Relaxed point defects in CsPt8Si8 (I41/a)

Each is one defect in a periodic cell, named by the atoms that it adds and removes. Nearby atoms may have rearranged, and its site needn't be the most stable one. Unless it was free, the lattice is the bulk crystal's, which may come from another functional.

One interstitial He atom (Cs4HePt32Si32), relaxed in r2SCAN with the lattice free:
69
Lattice="0 0 9.2003 -0.0001 -11.9039 0 11.9024 0.0001 0" pbc="T T T"
Cs 11.869 -11.863 0.042
Pt 6.792 -8.85 0.05
Pt 5.043 -2.973 0.05
Pt 3.039 -10.932 0.051
Si 8.794 -10.218 0.065
Si 4.314 -8.852 0.068
Si 1.613 -8.788 0.064
Pt 10.938 -8.794 0.079
Si 8.858 -7.517 0.061
Pt 2.983 -6.785 0.081
Pt 8.852 -5.038 0.081
Si 2.976 -4.306 0.061
Pt 0.897 -3.029 0.079
Si 7.521 -2.971 0.068
Si 10.222 -3.035 0.064
Si 3.04 -1.605 0.065
Pt 8.796 -0.891 0.051
Pt 8.866 -10.988 2.347
Pt 0.896 -8.983 2.349
Cs 11.869 -5.911 2.339
Pt 10.939 -2.84 2.349
Pt 2.969 -0.835 2.347
Si 2.976 -10.257 2.369
Si 10.225 -8.982 2.366
Pt 5.041 -8.914 2.38
Si 7.524 -8.922 2.361
Si 3.034 -7.556 2.364
Pt 8.801 -6.842 2.38
Pt 3.034 -4.981 2.38
Si 8.801 -4.267 2.364
Si 4.31 -2.901 2.361
Pt 6.794 -2.909 2.38
Si 1.61 -2.841 2.366
Si 8.859 -1.566 2.369
He 5.917 -11.863 3.434
Pt 10.996 -8.926 4.649
Pt 0.839 -2.897 4.649
Pt 2.894 -10.986 4.682
Si 8.929 -10.259 4.66
Si 4.268 -8.982 4.664
Pt 6.852 -8.972 4.682
Si 1.569 -8.916 4.67
Si 8.997 -7.556 4.666
Pt 2.843 -6.839 4.65
Cs 5.917 -5.912 4.658
Pt 8.992 -4.984 4.65
Si 2.838 -4.267 4.666
Pt 4.983 -2.851 4.682
Si 10.266 -2.907 4.67
Si 7.567 -2.841 4.664
Si 2.906 -1.564 4.66
Pt 8.941 -0.837 4.682
Cs 5.917 -11.863 6.947
Pt 4.988 -8.79 6.948
Pt 8.932 -6.787 6.949
Pt 2.903 -5.036 6.949
Pt 6.847 -3.033 6.948
Pt 8.987 -10.934 6.979
Si 2.844 -10.215 6.965
Si 10.265 -8.854 6.96
Pt 0.841 -8.846 6.982
Si 7.564 -8.79 6.968
Si 2.908 -7.514 6.97
Si 8.927 -4.309 6.97
Si 1.57 -2.97 6.96
Si 4.27 -3.033 6.968
Pt 10.993 -2.977 6.982
Si 8.99 -1.608 6.965
Pt 2.847 -0.889 6.979
